Relaxed surfaces of Gd2Hf2O7 (Fd-3m)

Miller indices refer to the conventional cell with roughly a = 10.5 Å. A slab's termination, or an adsorbate's site, needn't be the most stable one. Unless it was free, the lattice is the bulk crystal's, which may come from another functional.

A (211) slab with H2O added as an adsorbate (Gd16H2Hf16O57), relaxed in r2SCAN with the first 27 atoms held:
91
Lattice="7.4501 0 0 0 18.2489 0 0 0 23.9826" pbc="T T F"
O 5.587 0.31 6.478
Hf 1.862 3.065 6.543
O 1.862 9.415 6.517
Gd 1.862 11.943 6.585
O 1.863 4.891 6.879
O 5.587 9.001 7.074
O 0.065 11.245 7.369
O 3.659 11.245 7.368
O 3.867 15.732 7.368
O 7.308 15.732 7.368
Hf 0.054 9.241 7.486
Hf 3.67 9.242 7.486
O 0.448 2.44 7.584
O 3.277 2.44 7.585
Gd 3.955 17.962 7.666
Gd 7.22 17.961 7.666
O 0.187 7.213 7.889
O 3.537 7.214 7.889
O 5.587 13.008 8.445
Hf 5.588 14.968 8.362
Hf 1.862 6.189 8.516
O 1.862 13.016 8.458
Gd 5.587 5.875 8.644
O 1.862 17.573 8.577
Gd 1.863 15.272 8.68
O 5.588 3.631 8.987
O 5.588 17.11 9.018
O 0.331 5.039 9.439
O 3.373 5.041 9.474
O 0.138 9.478 9.485
O 3.454 9.517 9.454
Hf 7.436 2.973 9.577
Gd 3.809 12.291 9.552
Gd 7.36 12.309 9.575
Hf 3.762 3.019 9.695
O 4.062 0.992 9.815
O 7.11 0.984 9.793
O 4.034 14.681 9.885
O 7.139 14.689 9.886
O 1.863 2.533 10.409
O 1.862 7.053 10.41
O 5.567 6.779 10.609
Hf 1.806 9.134 10.665
O 5.578 11.267 10.688
Hf 5.584 18.147 10.728
Gd 1.871 18.178 10.697
Gd 5.592 9.102 10.918
O 1.863 15.853 10.964
O 1.791 11.104 11.056
O 7.097 3.534 11.55
Gd 0.101 5.935 11.575
O 4.032 17.184 11.63
O 7.17 17.237 11.634
O 4.15 3.584 11.657
Gd 3.603 6.032 11.733
O 3.631 12.94 11.795
O 0.052 12.961 11.819
O 3.385 8.64 11.937
Hf 0.169 15.077 11.985
Hf 3.558 15.054 11.975
O 0.282 8.482 12.081
O 5.544 1.076 12.509
Gd 1.801 2.996 12.737
O 1.835 5.196 12.655
Gd 5.563 12.121 12.717
Hf 1.841 12.238 12.749
O 5.58 14.561 12.733
O 1.913 0.695 12.876
Hf 5.764 3.09 13.012
O 1.861 14.252 12.969
O 5.571 9.733 13.134
O 5.981 5.194 13.375
Gd 7.317 0.047 13.687
Gd 3.866 18.193 13.681
Hf 3.629 9.2 13.79
O 3.367 11.213 13.779
Hf 0.071 9.273 13.929
O 0.298 11.264 13.855
O 0.049 16.031 13.903
O 3.693 16.012 13.92
O 7.375 2.442 14.002
O 4.035 7.139 14.033
O 3.939 2.624 14.22
O 1.873 8.925 14.596
Gd 5.617 15.564 14.769
Hf 5.526 6.343 14.916
O 5.599 17.704 15.003
H 3.933 2.925 15.136
O 6.599 7.93 15.136
O 5.005 5.241 16.455
H 4.903 5.213 17.403
